Relaxed surfaces of Sc2AlTc (Fm-3m)

Miller indices refer to the conventional cell with roughly a = 6.6 Å. A slab's termination, or an adsorbate's site, needn't be the most stable one. Unless it was free, the lattice is the bulk crystal's, which may come from another functional.

A (110) slab (14 Al, 28 Sc and 14 Tc atoms), relaxed in r2SCAN:
56
Lattice="6.6015 0 0 0 9.336 0 0 0 28.9039" pbc="T T F"
Sc 1.752 1.657 7.137
Sc 4.849 6.325 7.137
Sc 4.894 2.282 7.402
Sc 1.707 6.95 7.402
Al 0.382 4.308 7.485
Al 6.219 8.976 7.485
Tc 2.951 4.026 7.743
Tc 3.649 8.694 7.743
Tc 0.253 2.325 9.417
Tc 6.348 6.993 9.417
Al 3.072 2.337 9.673
Sc 4.974 4.486 9.718
Al 3.528 7.005 9.673
Sc 1.627 9.154 9.718
Sc 4.921 0.103 9.92
Sc 1.68 4.771 9.92
Sc 1.632 2.347 12.093
Sc 4.925 2.33 12.067
Tc 3.34 4.667 12.111
Sc 1.675 6.998 12.067
Sc 4.969 7.015 12.093
Tc 3.26 9.335 12.111
Al 0.048 0.009 12.174
Al 6.552 4.677 12.174
Tc 0 2.332 14.429
Al 3.3 2.332 14.429
Sc 1.654 4.666 14.429
Sc 4.919 4.666 14.429
Tc 0 7 14.429
Al 3.3 7 14.429
Sc 1.682 9.334 14.429
Sc 4.947 9.334 14.429
Tc 3.34 4.665 16.747
Al 6.552 4.655 16.683
Al 0.048 9.323 16.683
Tc 3.26 9.333 16.747
Sc 1.675 2.334 16.791
Sc 4.969 2.318 16.765
Sc 1.632 6.986 16.765
Sc 4.925 7.002 16.791
Sc 1.68 4.561 18.938
Sc 4.921 9.229 18.938
Sc 1.627 0.178 19.14
Sc 4.974 4.846 19.14
Al 3.528 2.327 19.185
Al 3.072 6.995 19.185
Tc 6.348 2.339 19.441
Tc 0.253 7.007 19.441
Tc 3.649 0.638 21.115
Tc 2.951 5.306 21.115
Al 6.219 0.356 21.373
Al 0.382 5.024 21.373
Sc 1.707 2.383 21.456
Sc 4.894 7.051 21.456
Sc 4.849 3.007 21.721
Sc 1.752 7.675 21.721

A (210) slab (7 Al, 14 Sc and 7 Tc atoms), relaxed in r2SCAN:
28
Lattice="6.6015 0 0 -3.3008 7.3807 0 0 0 25.233" pbc="T T F"
Sc 5.166 1.704 7.74
Al 1.708 2.149 7.834
Tc 3.283 0.186 8.529
Sc -1.555 5.163 8.834
Sc 1.661 5.264 8.837
Tc 0.014 3.044 9.592
Al 3.387 2.931 9.718
Sc 1.565 0.699 10.348
Sc 4.956 0.712 10.526
Al -0.004 5.92 11.03
Tc 3.302 5.807 11.053
Sc 1.661 3.709 11.85
Sc -1.649 3.724 11.923
Al 0 1.476 12.617
Tc 3.301 1.476 12.617
Sc -1.652 6.609 13.31
Sc 1.64 6.624 13.383
Al 3.305 4.413 14.203
Tc -0.001 4.526 14.18
Sc 1.646 2.241 14.707
Sc 5.037 2.254 14.885
Al 3.215 0.021 15.515
Tc 3.287 7.289 15.641
Sc 1.64 5.069 16.396
Sc -1.746 5.17 16.399
Tc 3.319 2.766 16.704
Al 4.894 0.803 17.399
Sc 1.435 1.248 17.493

A (111) slab (8 Al, 16 Sc and 8 Tc atoms), relaxed in r2SCAN:
32
Lattice="4.668 0 0 0 8.0852 0 0 0 30.1455" pbc="T T F"
Al 0 0.714 7.962
Sc 0 3.528 8.183
Sc 2.334 6.907 8.439
Tc 2.334 1.433 9.157
Tc 0 5.582 9.551
Sc 2.334 4.085 10.217
Sc 0 8.074 10.502
Al 0 2.757 11.032
Al 2.334 6.668 11.336
Sc 2.334 1.396 12.154
Sc 0 5.374 12.307
Tc 0 0.006 13.195
Tc 2.334 4.05 13.156
Sc 0 2.713 14.04
Sc 2.334 6.725 14.154
Al 2.334 1.375 14.981
Al 0 5.362 15.164
Sc 0 0.012 15.992
Sc 2.334 4.025 16.105
Tc 0 2.687 16.989
Tc 2.334 6.732 16.951
Sc 2.334 1.364 17.839
Sc 0 5.341 17.991
Al 0 0.07 18.809
Al 2.334 3.98 19.114
Sc 2.334 6.749 19.644
Sc 0 2.652 19.928
Tc 2.334 1.156 20.594
Tc 0 5.305 20.989
Sc 0 7.916 21.706
Sc 2.334 3.21 21.963
Al 2.334 6.023 22.184

A (311) slab (14 Al, 28 Sc and 14 Tc atoms), relaxed in r2SCAN:
56
Lattice="8.0852 0 0 2.6951 8.9385 0 0 0 28.833" pbc="T T F"
Al 5.064 4.102 7.789
Sc 7.97 5.21 7.944
Tc 2.51 3.993 7.983
Sc 6.56 0.377 8.06
Al 4.056 1.695 8.5
Sc 1.271 2.034 8.944
Sc 2.844 6.372 8.899
Tc 6.652 2.853 9.309
Tc 8.28 7.294 9.583
Sc 5.625 8.131 9.699
Sc 3.858 3.761 10.265
Al 9.282 4.538 10.322
Al 2.807 8.821 10.417
Sc 6.565 5.27 10.758
Sc 5.431 0.838 10.928
Tc 2.665 1.548 11.373
Tc 4.078 6.237 11.469
Sc 8.077 2.43 11.904
Sc 9.466 6.884 11.958
Al 6.737 7.67 12.307
Al 5.435 3.265 12.561
Sc 4.082 8.539 12.934
Sc 2.647 4.065 12.963
Tc 6.747 0.424 13.444
Tc 8.044 4.857 13.367
Sc 4.015 1.196 13.864
Sc 5.416 5.711 13.957
Al 1.348 2.031 14.417
Al 2.695 6.501 14.417
Sc 8.06 7.29 14.876
Sc 6.765 2.867 14.969
Tc 4.034 3.639 15.389
Tc 5.431 8.144 15.466
Sc 9.393 4.463 15.899
Sc 2.743 8.936 15.87
Al 5.346 0.798 16.272
Al 6.738 5.331 16.527
Sc 2.703 1.633 16.929
Sc 4.009 6.118 16.875
Tc 9.397 6.764 17.364
Tc 8.115 2.515 17.46
Sc 5.349 3.225 17.905
Sc 6.91 7.731 18.075
Al 2.583 4.181 18.416
Al 4.193 8.463 18.511
Sc 6.922 0.302 18.568
Sc 7.851 4.871 19.134
Tc 5.196 5.708 19.25
Tc 4.128 1.21 19.524
Sc 1.424 2.029 19.89
Sc 2.546 6.629 19.934
Al 6.724 2.367 20.333
Sc 4.221 3.686 20.773
Tc 0.185 0.07 20.85
Sc 5.506 7.791 20.889
Al 8.411 8.899 21.044
